Relaxed point defects in KInGe4Se8S2 (I-4)

Each is one defect in a periodic cell, named by the atoms that it adds and removes. Nearby atoms may have rearranged, and its site needn't be the most stable one. Unless it was free, the lattice is the bulk crystal's, which may come from another functional.

One interstitial In atom (Ge12In4K3S6Se24, charge +1), relaxed in r2SCAN+rVV10:
49
Lattice="4.1833 4.1833 7.9747 -8.3667 8.3667 0 -12.55 -4.1833 7.9747" pbc="T T T"
Ge -9.957 7.519 1.345
Se -5.316 1.977 2.693
Se -11.51 6.388 2.664
S -8.385 8.313 2.707
In -4.194 -0.001 3.972
Se -2.251 1.209 5.209
Se -6.137 -1.052 5.323
Se -10.646 1.024 5.272
S -12.559 4.181 5.253
S -4.265 4.247 5.295
Se -6.167 7.317 5.305
Ge -11.738 2.616 6.612
Ge -3.412 2.66 6.604
Ge -13.353 5.765 6.621
Ge -5.045 5.811 6.656
K -8.45 8.547 7.719
Se -13.387 1.568 7.943
Se -5.091 1.586 7.909
Se -9.895 3.306 7.915
Se -11.613 6.795 7.869
Se -5.087 9.932 7.917
Se -11.732 -1.592 7.978
K -16.702 0.06 8.008
Se -18.321 3.295 8.032
Se -1.619 3.341 7.992
Se 1.536 5.024 8.038
Se -15.13 5.053 8.002
Se -3.363 6.852 7.989
K -8.398 -0.088 8.062
Se -6.812 5.133 8.111
Ge -10.917 5.002 9.239
Ge -5.797 3.324 9.318
Ge -14.078 3.374 9.312
Ge -19.37 4.98 9.335
Ge -2.614 5.028 9.301
S -12.476 4.212 10.617
Se -9.388 6.107 10.613
In -5.668 7.03 10.626
Se -15.583 2.227 10.669
Se -7.278 2.166 10.674
S -4.237 4.252 10.66
Se -17.854 6.129 10.67
In -16.719 4.181 11.95
In -8.468 4.087 11.968
S -8.391 -0.009 13.277
Se -10.396 3.054 13.31
Se -14.772 5.255 13.281
Ge -9.225 1.54 14.642
Ge -15.911 6.784 14.611

One interstitial In atom (Ge12In4K3S6Se24, charge +2, atomic moments summing to 0.6 μB), loosely relaxed in r2SCAN+rVV10:
49
Lattice="4.1833 4.1833 7.9747 -8.3667 8.3667 0 -12.55 -4.1833 7.9747" pbc="T T T"
K -4.159 4.049 0.248
Ge -9.825 7.553 1.33
S -8.22 8.382 2.639
Se -11.31 6.403 2.714
Se -5.276 1.918 2.758
In -4.141 -0.041 4.009
In -4.252 8.21 3.954
Se -10.56 1.428 5.104
S -4.09 4.107 5.336
Se -6.124 7.173 5.333
Se -6.21 -0.93 5.405
S -12.677 4.471 5.355
Se -2.213 0.914 5.457
Ge -11.735 2.83 6.535
Ge -3.322 2.527 6.716
Ge -4.945 5.669 6.675
Ge -13.456 5.969 6.778
K -8.537 0.418 7.706
Se -13.403 1.666 7.786
Se -18.191 3.362 7.843
Se -9.893 3.595 7.817
Se -11.604 -1.525 7.912
Se -5.144 1.583 7.942
Se -4.924 9.945 7.899
Se 1.624 5.027 8.009
Se -3.286 6.755 7.983
Se -6.761 5.053 8.056
K -8.144 8.393 8.081
Se -1.576 3.193 8.158
Se -15.156 5.209 8.342
Se -11.881 7.008 8.309
Ge -19.246 5.012 9.215
Ge -14.074 3.26 9.344
Ge -10.881 5.092 9.324
Ge -5.743 3.361 9.371
Ge -2.595 4.96 9.372
Se -17.698 6.066 10.614
In -13.906 6.569 10.587
Se -15.502 2.101 10.743
Se -7.32 2.243 10.673
S -12.454 4.15 10.671
S -4.182 4.164 10.733
Se -9.424 6.206 10.714
In -8.304 4.222 12.008
Se -14.774 5.32 13.12
S -8.372 0.084 13.206
Se -10.264 3.243 13.392
Ge -15.888 6.899 14.539
Ge -9.154 1.623 14.637

S in place of one K atom (Ge12In3K2S7Se24, charge +1), loosely relaxed in r2SCAN+rVV10:
48
Lattice="4.1833 4.1833 7.9747 -8.3667 8.3667 0 -12.55 -4.1833 7.9747" pbc="T T T"
Ge -9.867 7.516 1.289
Se -5.2 1.86 2.708
Se -11.29 6.268 2.686
S -8.285 8.302 2.662
In -4.397 -0.341 3.755
Se -10.583 1.222 5.178
S -12.689 4.281 5.18
Se -6.03 7.164 5.219
Se -6.356 -1.072 5.279
S -4.072 4.058 5.36
Se -2.432 0.803 5.469
Ge -11.705 2.751 6.496
Ge -13.594 5.735 6.544
Ge -4.908 5.73 6.643
Ge -3.403 2.575 6.863
S -10.158 7.665 6.951
Se -9.837 3.714 7.598
Se -3.132 6.76 7.849
Se -5.026 9.957 7.814
Se -13.306 1.702 7.88
Se -18.22 3.398 7.923
Se -11.696 -1.52 8.035
K -16.728 0.135 7.998
Se -5.208 1.604 8.01
K -8.693 0.292 8.105
Se 1.588 5.065 8.058
Se -6.705 5.228 8.091
Se -11.997 6.945 8.079
Se -1.562 3.12 8.207
Se -15.06 5.248 8.297
Ge -19.279 5.009 9.308
Ge -2.579 4.988 9.293
Ge -10.797 5.058 9.269
Ge -13.976 3.393 9.368
Ge -5.796 3.467 9.366
Se -9.26 6.232 10.5
S -12.303 4.196 10.625
Se -17.706 6.101 10.628
Se -15.423 2.2 10.716
Se -7.306 2.295 10.697
S -4.168 4.25 10.676
In -16.639 4.146 11.977
In -8.419 4.238 11.985
Se -14.707 5.348 13.222
S -8.324 0.11 13.261
Se -10.321 3.206 13.398
Ge -15.864 6.859 14.575
Ge -9.172 1.613 14.667

S in place of one K atom (Ge12In3K2S7Se24, charge +3, atomic moments summing to 1.3 μB), loosely relaxed in r2SCAN+rVV10:
48
Lattice="4.1833 4.1833 7.9747 -8.3667 8.3667 0 -12.55 -4.1833 7.9747" pbc="T T T"
S -8.561 8.103 2.611
Se -5.319 2.125 2.742
In -4.434 0.185 4.182
Se -6.216 -1.306 5.223
S -12.58 3.98 5.223
Se -2.253 1.072 5.257
Se -10.57 0.871 5.38
S -4.193 4.198 5.354
Se -6.108 7.412 5.452
Ge -11.667 2.508 6.616
Ge -3.397 2.555 6.621
Ge -13.319 5.612 6.572
Ge -5.027 5.766 6.722
Se -11.484 6.691 7.609
Se 1.535 5.023 7.817
Se -5.117 9.809 7.752
Se -11.749 -1.678 7.943
K -16.448 0.185 7.935
Se -1.501 3.664 7.866
Se -3.241 6.826 7.874
Se -18.377 3.222 8.034
Se -9.845 3.199 7.978
Se -15.076 4.937 8.014
Se -6.835 4.925 8.03
K -8.348 -0.246 8.112
Se -13.193 1.518 8.153
Se -4.787 1.47 8.154
S -9.194 10.18 8.986
Ge -5.842 11.663 9.041
Ge -10.849 5.005 9.141
Ge -19.488 4.873 9.33
Ge -5.726 3.281 9.366
Ge -13.942 3.386 9.408
Ge -2.725 5.196 9.473
Se -9.046 6.042 10.294
Se -7.614 10.707 10.434
S -12.382 4.42 10.643
Se -7.233 2.113 10.664
Se -15.456 2.199 10.736
S -4.206 4.2 10.742
Se -18.042 6.035 10.73
In -16.717 4.137 11.878
In -8.333 4.103 11.938
S -8.333 -0.068 13.157
Se -10.343 3.065 13.159
Se -14.763 5.15 13.261
Ge -9.168 1.531 14.462
Ge -15.894 6.735 14.516

S in place of one K atom (Ge12In3K2S7Se24, charge -1), loosely relaxed in r2SCAN+rVV10:
48
Lattice="4.1833 4.1833 7.9747 -8.3667 8.3667 0 -12.55 -4.1833 7.9747" pbc="T T T"
K -4.21 4.182 0.046
Ge -9.973 7.507 1.319
Se -11.448 6.335 2.679
S -8.386 8.275 2.701
Se -5.214 1.88 2.81
In -4.151 8.347 4.031
In -4.12 -0.131 4.082
Se -2.087 1.345 5.191
S -12.754 4.04 5.244
Se -6.186 -1.15 5.281
Se -10.684 0.978 5.276
S -4.067 4.336 5.434
Se -6.072 7.363 5.41
S -9.118 8.765 6.54
Ge -11.786 2.549 6.58
Ge -13.441 5.673 6.619
Ge -3.338 2.711 6.759
Ge -4.951 5.883 6.787
Se -11.602 6.755 7.608
Se -5.198 9.98 7.78
Se -5.091 1.616 7.921
Se -9.951 3.28 7.878
Se -11.676 -1.584 7.987
K -8.377 -0.018 7.956
Se -13.415 1.556 8.008
Se -15.229 5.027 8.021
Se -18.337 3.27 8.062
Se 1.564 5.1 8.056
Se -6.763 5.171 8.118
Se -1.553 3.203 8.216
Se -3.266 6.87 8.152
Ge -10.912 5.067 9.114
Ge -14.109 3.388 9.322
Ge -5.765 3.408 9.33
Ge -19.372 4.974 9.358
Ge -2.581 4.97 9.408
S -12.496 4.344 10.528
Se -9.399 6.152 10.488
Se -7.319 2.226 10.612
Se -15.558 2.224 10.72
S -4.206 4.167 10.733
Se -17.835 6.108 10.681
In -8.48 4.177 11.875
S -8.305 0.074 13.277
Se -10.379 3.106 13.295
Se -14.75 5.339 13.26
Ge -9.205 1.596 14.633
Ge -15.941 6.807 14.626

S in place of one K atom (Ge12In3K2S7Se24, charge -3), relaxed in r2SCAN+rVV10:
48
Lattice="4.1833 4.1833 7.9747 -8.3667 8.3667 0 -12.55 -4.1833 7.9747" pbc="T T T"
S -8.412 7.914 2.467
Se -5.272 2.037 2.618
Se -11.671 6.43 2.696
In -4.157 0.115 3.959
Se -6.051 7.22 5.031
Se -6.083 -1.097 5.307
Se -10.523 1.047 5.308
Se -2.304 1.216 5.339
S -12.431 4.195 5.306
S -4.572 4.147 5.57
Ge -11.578 2.625 6.633
Ge -13.228 5.812 6.647
Ge -3.528 2.571 6.799
Ge -5.187 5.94 6.788
Se -5.873 9.538 7.574
Se -18.216 3.305 7.83
Se -11.424 6.817 7.817
Se -13.285 1.59 7.919
Se 1.521 4.887 7.903
Se -3.247 6.833 7.871
Se -9.774 3.302 8.015
Se -15.033 5.062 8.004
S -7.742 8.248 7.964
K -0.123 8.433 7.954
Se -11.794 -1.68 8.091
K -8.355 -0.047 8.139
Se -5.116 1.481 8.144
Se -1.657 3.287 8.065
Se -6.923 6.084 8.432
Ge -5.93 11.393 9.109
Ge -5.863 3.616 9.18
Ge -13.999 3.356 9.299
Ge -19.353 4.774 9.258
Ge -2.66 5.031 9.326
Ge -10.814 5.056 9.269
Se -15.487 2.164 10.616
S -12.423 4.24 10.597
Se -17.905 6.004 10.629
Se -7.216 2.276 10.691
S -4.162 4.187 10.693
Se -9.435 6.163 10.767
In -16.582 4.145 11.921
In -8.365 4.134 11.994
S -8.23 0.11 13.189
Se -14.748 5.394 13.178
Se -10.317 3.186 13.429
Ge -9.202 1.489 14.594
Ge -16.126 6.731 14.68

S in place of one K atom (Ge12In3K2S7Se24, charge +2, atomic moments summing to 0.6 μB), loosely relaxed in r2SCAN+rVV10:
48
Lattice="4.1833 4.1833 7.9747 -8.3667 8.3667 0 -12.55 -4.1833 7.9747" pbc="T T T"
Ge -9.868 7.427 1.356
Se -5.096 1.867 2.656
Se -11.322 6.207 2.724
S -8.297 8.246 2.701
In -4.392 -0.342 3.777
Se -10.625 1.172 5.206
S -12.748 4.249 5.173
Se -6.361 -1.053 5.285
S -4.111 4.135 5.341
Se -6.025 7.33 5.335
Se -2.431 0.843 5.456
Ge -11.721 2.748 6.488
Ge -13.598 5.736 6.537
Ge -4.923 5.771 6.671
Ge -3.422 2.63 6.825
S -10.181 7.72 6.965
Se -9.845 3.732 7.561
Se -3.092 6.816 7.809
Se -13.279 1.689 7.918
Se -18.243 3.397 7.934
Se -4.944 9.861 7.87
K -16.591 0.213 7.984
Se -5.172 1.659 8.036
Se 1.57 4.844 7.967
Se -11.81 -1.567 8.06
K -8.686 0.306 8.079
Se -1.558 3.213 8.14
Se -6.69 5.286 8.148
Se -12.016 6.964 8.08
Se -15.079 5.233 8.275
Ge -10.8 5.062 9.244
Ge -19.322 4.993 9.327
Ge -2.553 5.049 9.293
Ge -13.976 3.404 9.363
Ge -5.761 3.511 9.404
Se -9.242 6.197 10.487
S -12.314 4.234 10.616
Se -17.757 6.116 10.626
Se -15.421 2.207 10.726
Se -7.247 2.297 10.722
S -4.127 4.343 10.694
In -16.638 4.165 11.922
In -8.454 4.202 11.991
S -8.34 0.024 13.228
Se -14.686 5.274 13.239
Se -10.373 3.105 13.355
Ge -15.83 6.823 14.545
Ge -9.195 1.538 14.62

S in place of one K atom (Ge12In3K2S7Se24, charge -2, atomic moments summing to 0.6 μB), loosely relaxed in r2SCAN+rVV10:
48
Lattice="4.1833 4.1833 7.9747 -8.3667 8.3667 0 -12.55 -4.1833 7.9747" pbc="T T T"
S -8.426 7.891 2.474
Se -5.369 2.129 2.737
Se -11.69 6.55 2.796
In -4.132 0.247 4.048
Se -6.07 7.169 5.121
Se -10.592 1.039 5.309
S -12.526 4.215 5.284
Se -6.073 -0.949 5.395
Se -2.11 1.157 5.368
S -4.047 4.208 5.382
Ge -11.699 2.622 6.607
Ge -13.256 5.848 6.645
Ge -4.996 5.792 6.639
Ge -3.253 2.632 6.74
Se -6.046 9.494 7.673
Se -18.201 3.404 7.83
Se 1.484 4.889 7.812
Se -11.447 6.815 7.824
Se -13.394 1.589 7.909
Se -5.036 1.585 7.929
Se -3.311 6.889 7.936
Se -9.868 3.265 7.96
Se -15.068 5.112 7.992
Se -6.785 5.14 8.042
K -8.572 -0.166 8.096
Se -11.894 -1.626 8.17
Se -1.563 3.287 8.246
S -7.802 8.446 8.266
Ge -10.853 5.023 9.245
Ge -5.992 11.475 9.156
Ge -14.046 3.395 9.285
Ge -5.748 3.401 9.267
Ge -19.398 4.806 9.266
Ge -2.634 5.095 9.341
Se -15.54 2.244 10.625
Se -7.232 2.213 10.632
S -12.455 4.245 10.593
Se -9.335 6.101 10.623
S -4.22 4.249 10.668
Se -18.024 6.027 10.726
In -8.385 4.117 11.977
In -16.627 4.203 11.976
S -8.165 0.157 13.203
Se -14.746 5.41 13.213
Se -10.34 3.154 13.366
Ge -9.185 1.518 14.583
Ge -16.103 6.771 14.72
K -12.636 4.302 15.89

S in place of one K atom (Ge12In3K2S7Se24, charge -4, atomic moments summing to 0.7 μB), loosely relaxed in r2SCAN+rVV10:
48
Lattice="4.1833 4.1833 7.9747 -8.3667 8.3667 0 -12.55 -4.1833 7.9747" pbc="T T T"
Se -5.354 2.044 2.668
Se -11.509 6.493 2.682
S -8.312 8.25 2.671
In -4.11 0.113 3.908
Se -6.049 7.017 4.83
Se -6.054 -1.091 5.271
Se -10.491 1.07 5.281
S -12.361 4.196 5.268
Se -2.286 1.194 5.367
S -4.552 4.046 5.611
Ge -11.565 2.619 6.625
Ge -13.195 5.808 6.592
Ge -5.217 5.898 6.709
Ge -3.706 10.823 6.827
Ge -3.496 2.511 6.867
Se -6.114 9.429 7.55
S -7.907 8.068 7.656
Se -11.379 6.793 7.771
Se -13.295 1.614 7.898
Se -18.322 3.278 7.912
Se -15.007 5.071 7.942
Se -3.342 6.823 7.895
K -0.176 8.383 7.945
Se -11.649 -1.622 8.009
K -8.261 -0.073 8.021
Se -9.785 3.25 8.057
Se -1.627 3.307 8.099
Se 1.509 5.241 8.147
Se -5.037 1.387 8.252
Se -7.029 5.992 8.269
Ge -5.744 11.521 9.064
Ge -5.887 3.539 9.188
Ge -14.011 3.374 9.284
Ge -19.298 4.883 9.335
Ge -2.702 5.024 9.338
Ge -10.8 5.055 9.262
Se -17.675 6.079 10.545
Se -15.495 2.179 10.588
S -12.445 4.291 10.576
Se -7.226 2.218 10.742
S -4.197 4.163 10.703
Se -9.403 6.156 10.745
In -16.597 4.157 11.939
In -8.342 4.126 11.999
Se -14.782 5.355 13.246
S -8.457 0.049 13.348
Se -10.306 3.264 13.429
Ge -9.259 1.583 14.706

S in place of one In atom (Ge12In2K3S7Se24, charge +3), loosely relaxed in r2SCAN+rVV10:
48
Lattice="4.1833 4.1833 7.9747 -8.3667 8.3667 0 -12.55 -4.1833 7.9747" pbc="T T T"
Ge -9.827 7.787 1.482
Se -5.27 1.599 2.638
Se -11.485 6.702 2.887
S -8.318 8.605 2.886
S -4.259 -0.001 3.931
Se -2.545 1.114 4.916
Se -5.934 -1.138 5.2
S -12.255 4.115 5.165
S -4.247 4.331 5.198
Se -10.561 0.954 5.33
Se -6.084 7.484 5.494
Ge -3.591 2.653 6.482
Ge -13.128 5.627 6.514
Ge -11.624 2.548 6.64
Ge -4.988 5.83 6.69
Se -15.172 4.978 7.539
Se -5.209 1.508 7.737
Se -1.593 3.095 7.709
Se -11.704 -1.504 7.944
Se -13.392 1.62 7.943
Se -11.61 6.79 7.878
Se -6.767 5.047 8.027
Se -3.154 6.675 8.033
K -8.464 -0.083 8.072
Se -9.926 3.25 8.128
Se 1.557 5.151 8.127
Se -18.309 3.393 8.2
K -8.237 8.169 8.219
Se -5.033 9.973 8.358
Ge -5.834 3.246 9.244
Ge -14.164 3.481 9.197
Ge -2.657 4.666 9.17
Ge -11.001 4.995 9.326
Ge -19.326 5.176 9.413
Se -15.811 2.455 10.486
Se -7.332 2.148 10.621
S -4.131 3.828 10.574
S -12.729 4.392 10.609
Se -9.545 6.119 10.744
Se -17.806 6.335 10.728
In -8.373 4.137 11.965
In -16.742 4.359 12.015
Se -10.344 2.967 13.2
S -8.441 -0.115 13.412
Se -14.854 5.204 13.576
Ge -9.198 1.565 14.649
Ge -15.94 6.814 14.857
K -12.29 4.39 15.61

S in place of one In atom (Ge12In2K3S7Se24, charge +1), relaxed in r2SCAN+rVV10:
48
Lattice="4.1833 4.1833 7.9747 -8.3667 8.3667 0 -12.55 -4.1833 7.9747" pbc="T T T"
Ge -9.922 7.847 1.542
S -8.319 8.585 2.882
Se -11.549 6.792 2.985
Se -5.19 1.546 3.1
S -4.23 -0.079 4.325
Se -6.197 -1.549 4.774
Se -2.129 1.566 4.916
S -12.561 3.863 5.127
Se -10.664 0.84 5.264
S -3.978 4.583 5.426
Se -5.918 7.605 5.698
Ge -13.431 5.491 6.358
Ge -3.256 2.792 6.535
Ge -11.745 2.408 6.597
Ge -4.824 5.965 6.939
K -8.733 8.265 7.469
Se -11.811 6.704 7.613
Se -5.006 1.62 7.664
Se -15.29 4.839 7.661
Se -11.526 -1.58 7.876
K -8.235 -0.202 7.871
Se -9.954 3.247 7.892
Se -1.468 3.268 8.043
Se -13.364 1.458 8.068
Se -6.687 5.161 8.143
Se 1.608 5.359 8.211
Se -5.323 10.093 8.199
Se -18.441 3.174 8.311
Se -3.124 6.82 8.435
Ge -11.051 4.974 9.088
Ge -5.772 3.258 9.201
Ge -14.184 3.371 9.195
Ge -19.306 5.09 9.409
Ge -2.583 4.769 9.5
Se -9.521 6.093 10.433
Se -7.352 2.119 10.467
S -12.678 4.372 10.492
Se -15.698 2.311 10.612
S -4.214 3.867 10.696
Se -17.732 6.235 10.676
In -8.436 4.117 11.769
In -16.666 4.274 11.996
Se -10.335 3.035 13.194
S -8.445 -0.061 13.422
Se -14.839 5.284 13.519
Ge -9.172 1.639 14.658
Ge -16.036 6.785 14.848
K -12.365 4.419 15.662

Se in place of one K atom (Ge12In3K2S6Se25, charge +1), loosely relaxed in r2SCAN+rVV10:
48
Lattice="4.1833 4.1833 7.9747 -8.3667 8.3667 0 -12.55 -4.1833 7.9747" pbc="T T T"
Se -11.672 6.47 2.545
S -8.503 8.11 2.636
Se -5.196 2.062 2.653
In -4.161 8.258 3.94
In -4.403 0.124 4.154
Se -6.238 -1.22 5.29
Se -10.58 0.966 5.305
Se -2.238 0.964 5.294
S -12.617 4.083 5.257
S -4.164 4.088 5.32
Se -6.102 7.208 5.292
Ge -3.384 2.488 6.619
Ge -11.668 2.564 6.59
Ge -13.365 5.672 6.64
Ge -4.985 5.714 6.641
Se -3.108 6.743 7.738
Se -5.244 9.86 7.666
K -16.495 0.22 7.795
Se -1.455 3.562 7.814
Se -11.584 6.736 7.758
Se -9.849 3.315 7.891
Se 1.562 5.074 7.938
Se -11.733 -1.668 8.004
Se -13.268 1.528 8.011
Se -15.14 4.981 8.039
Se -18.382 3.178 8.054
Se -6.686 5.105 8.136
K -8.545 -0.036 8.189
Se -4.823 1.49 8.166
Se -9.169 9.945 9.036
Ge -5.778 11.653 9.068
Ge -10.881 5.006 9.209
Ge -14.023 3.331 9.334
Ge -19.435 4.867 9.341
Ge -5.692 3.36 9.355
Ge -2.631 5.164 9.388
Se -9.325 6.133 10.509
S -12.443 4.244 10.612
Se -15.539 2.151 10.655
Se -7.175 2.198 10.697
S -4.067 4.17 10.701
Se -17.977 6.015 10.733
In -8.373 4.186 11.907
S -8.305 -0.021 13.209
Se -10.322 3.047 13.193
Se -14.776 5.225 13.22
Ge -9.164 1.544 14.531
Ge -15.939 6.724 14.561

Se in place of one K atom (Ge12In3K2S6Se25, charge +3, atomic moments summing to 1.3 μB), loosely relaxed in r2SCAN+rVV10:
48
Lattice="4.1833 4.1833 7.9747 -8.3667 8.3667 0 -12.55 -4.1833 7.9747" pbc="T T T"
Se -11.732 6.479 2.511
S -8.516 8.1 2.616
Se -5.264 2.08 2.685
In -4.433 0.142 4.159
Se -6.23 -1.307 5.232
Se -2.282 1.083 5.25
S -12.593 3.989 5.242
S -4.288 4.212 5.322
Se -10.564 0.903 5.37
Se -6.102 7.486 5.491
Ge -11.663 2.517 6.625
Ge -3.443 2.585 6.582
Ge -13.34 5.614 6.591
Ge -5.044 5.788 6.724
Se -11.511 6.698 7.639
Se -1.531 3.666 7.792
Se -3.213 6.817 7.834
Se -5.089 9.794 7.782
Se -11.731 -1.684 7.924
K -16.425 0.209 7.909
Se 1.54 5.017 7.864
Se -18.363 3.215 8.023
Se -9.845 3.222 7.991
Se -15.092 4.931 8.03
K -8.335 -0.215 8.092
Se -4.821 1.499 8.13
Se -6.84 4.977 8.064
Se -13.173 1.517 8.172
Se -9.18 10.024 8.928
Ge -5.825 11.656 9.075
Ge -10.866 5.011 9.168
Ge -19.465 4.878 9.315
Ge -5.734 3.304 9.368
Ge -13.951 3.378 9.416
Ge -2.704 5.184 9.435
Se -9.075 6.048 10.329
Se -7.231 2.13 10.674
Se -15.464 2.185 10.744
S -4.184 4.21 10.722
S -12.398 4.408 10.663
Se -18.01 6.04 10.704
In -16.705 4.141 11.87
In -8.338 4.107 11.967
S -8.371 -0.089 13.167
Se -10.351 3.043 13.169
Se -14.755 5.152 13.256
Ge -9.178 1.518 14.484
Ge -15.886 6.731 14.514

Se in place of one K atom (Ge12In3K2S6Se25, charge -1), loosely relaxed in r2SCAN+rVV10:
48
Lattice="4.1833 4.1833 7.9747 -8.3667 8.3667 0 -12.55 -4.1833 7.9747" pbc="T T T"
Ge -9.844 7.554 1.266
S -8.22 8.27 2.604
Se -5.36 1.993 2.654
Se -11.196 6.35 2.865
In -4.313 0.031 3.962
In -4.168 8.322 3.985
Se -6.22 -1.185 5.23
Se -10.666 1.018 5.227
S -12.664 4.109 5.208
Se -2.295 0.969 5.31
Se -6.123 7.238 5.26
S -4.082 4.133 5.358
Ge -11.788 2.559 6.55
Ge -13.384 5.709 6.592
Ge -5.008 5.732 6.628
Ge -3.324 2.522 6.715
Se -11.594 6.729 7.749
Se -5.213 9.951 7.765
K -8.37 0.017 7.893
Se -13.495 1.565 7.881
Se -9.992 3.229 7.917
Se -18.245 3.354 7.869
Se -3.333 6.829 7.907
Se -11.654 -1.539 7.953
Se -5.076 1.518 7.97
Se -15.163 5.081 8.018
Se -6.823 5.061 7.974
K -0.094 8.428 7.95
Se 1.604 5.135 8.095
Se -1.598 3.188 8.205
Ge -19.24 5.007 9.242
Ge -10.969 4.978 9.208
Ge -14.14 3.347 9.283
Ge -5.807 3.362 9.268
Ge -2.674 5.011 9.264
Se -7.886 8.984 9.408
Se -9.435 6.094 10.527
Se -15.634 2.186 10.632
Se -7.321 2.184 10.597
S -12.539 4.178 10.584
S -4.28 4.254 10.631
Se -17.727 6.127 10.6
In -8.452 4.14 11.873
S -8.359 0.099 13.24
Se -14.796 5.345 13.214
Se -10.371 3.141 13.315
Ge -9.193 1.621 14.623
Ge -15.965 6.834 14.595

Se in place of one K atom (Ge12In3K2S6Se25, charge -3), loosely relaxed in r2SCAN+rVV10:
48
Lattice="4.1833 4.1833 7.9747 -8.3667 8.3667 0 -12.55 -4.1833 7.9747" pbc="T T T"
S -8.392 7.914 2.452
Se -5.294 2.05 2.647
Se -11.662 6.45 2.721
In -4.154 0.136 3.978
Se -6.042 7.245 5.043
Se -6.075 -1.102 5.306
Se -10.525 1.038 5.296
Se -2.291 1.243 5.338
S -12.436 4.18 5.288
S -4.552 4.168 5.58
Ge -11.587 2.613 6.621
Ge -13.22 5.799 6.636
Ge -3.515 2.587 6.806
Ge -5.197 5.948 6.796
Se -5.849 9.605 7.567
Se -18.183 3.319 7.825
Se -11.412 6.806 7.801
Se -13.297 1.58 7.906
Se 1.542 4.939 7.94
Se -3.289 6.852 7.925
Se -7.912 8.284 7.933
Se -9.778 3.279 8.001
Se -15.03 5.059 7.993
K -0.124 8.416 7.968
Se -11.782 -1.69 8.089
K -8.347 -0.069 8.097
Se -5.089 1.461 8.139
Se -1.655 3.316 8.08
Se -6.954 6.001 8.403
Ge -5.94 11.421 9.126
Ge -5.86 3.584 9.185
Ge -13.999 3.35 9.287
Ge -19.321 4.779 9.263
Ge -10.811 5.039 9.251
Ge -2.68 5.038 9.355
Se -15.48 2.164 10.618
S -12.42 4.234 10.583
Se -17.882 6.014 10.638
Se -7.224 2.246 10.684
S -4.174 4.168 10.713
Se -9.435 6.131 10.758
In -16.569 4.145 11.924
In -8.364 4.109 11.988
S -8.243 0.097 13.199
Se -14.73 5.393 13.173
Se -10.33 3.19 13.418
Ge -9.201 1.506 14.586
Ge -16.095 6.728 14.685

Se in place of one K atom (Ge12In3K2S6Se25, charge +2, atomic moments summing to 0.6 μB), loosely relaxed in r2SCAN+rVV10:
48
Lattice="4.1833 4.1833 7.9747 -8.3667 8.3667 0 -12.55 -4.1833 7.9747" pbc="T T T"
Se -11.702 6.506 2.526
S -8.529 8.169 2.628
Se -5.279 2.083 2.676
In -4.199 8.278 3.955
In -4.432 0.14 4.138
S -12.589 4.02 5.246
Se -6.232 -1.279 5.26
Se -10.54 0.954 5.336
Se -2.272 0.996 5.277
S -4.258 4.118 5.316
Se -6.167 7.24 5.297
Ge -11.653 2.537 6.618
Ge -3.411 2.531 6.594
Ge -13.344 5.63 6.609
Ge -5.039 5.755 6.642
Se -11.517 6.707 7.669
Se -5.259 9.888 7.688
Se -1.498 3.626 7.788
Se -3.196 6.778 7.766
K -16.46 0.215 7.913
Se 1.549 5.116 7.926
Se -11.693 -1.666 7.953
Se -9.836 3.25 7.98
Se -15.096 4.936 8.034
K -8.379 -0.23 8.102
Se -13.169 1.524 8.144
Se -4.82 1.48 8.145
Se -18.385 3.191 8.054
Se -6.801 4.999 8.062
Se -9.165 10.005 8.974
Ge -5.801 11.695 9.065
Ge -10.865 5.016 9.191
Ge -5.723 3.313 9.35
Ge -19.44 4.882 9.335
Ge -13.958 3.37 9.408
Ge -2.69 5.177 9.389
Se -9.109 6.071 10.364
Se -7.224 2.15 10.67
Se -15.462 2.182 10.731
S -4.148 4.191 10.695
S -12.398 4.374 10.667
Se -17.967 6.032 10.712
In -8.323 4.132 11.966
S -8.324 -0.033 13.206
Se -10.319 3.085 13.203
Se -14.806 5.18 13.273
Ge -9.161 1.546 14.526
Ge -15.95 6.724 14.574

Se in place of one K atom (Ge12In3K2S6Se25, charge -2, atomic moments summing to 0.6 μB), loosely relaxed in r2SCAN+rVV10:
48
Lattice="4.1833 4.1833 7.9747 -8.3667 8.3667 0 -12.55 -4.1833 7.9747" pbc="T T T"
S -8.39 7.863 2.427
Se -5.363 2.163 2.77
Se -11.664 6.558 2.802
In -4.129 0.255 4.05
Se -6.052 7.123 5.106
Se -10.579 1.074 5.292
S -12.498 4.236 5.275
Se -6.059 -0.943 5.4
Se -2.107 1.132 5.404
S -3.986 4.197 5.42
Ge -11.703 2.63 6.603
Ge -13.263 5.843 6.648
Ge -4.967 5.782 6.642
Ge -3.209 2.627 6.8
Se -6.049 9.501 7.679
Se -18.169 3.383 7.798
Se -11.458 6.802 7.844
Se -13.423 1.601 7.87
Se 1.519 4.957 7.887
Se -8.173 8.641 7.945
Se -4.978 1.594 8.005
Se -9.894 3.237 8.003
Se -15.08 5.11 7.987
Se -6.771 5.116 8.01
Se -3.324 6.904 7.958
Se -11.823 -1.663 8.113
K -8.547 -0.158 8.098
Se -1.554 3.292 8.339
Ge -5.983 11.48 9.133
Ge -14.062 3.39 9.277
Ge -5.735 3.417 9.298
Ge -19.342 4.788 9.253
Ge -10.871 5.013 9.264
Ge -2.635 5.127 9.376
Se -15.56 2.223 10.597
Se -7.224 2.212 10.641
S -12.484 4.245 10.605
Se -9.327 6.095 10.613
S -4.249 4.328 10.704
Se -17.999 6.023 10.725
In -8.362 4.12 11.973
In -16.632 4.18 11.96
S -8.243 0.061 13.215
Se -14.761 5.355 13.229
Se -10.317 3.154 13.349
Ge -9.18 1.504 14.565
Ge -16.095 6.717 14.761
K -12.651 4.29 15.872
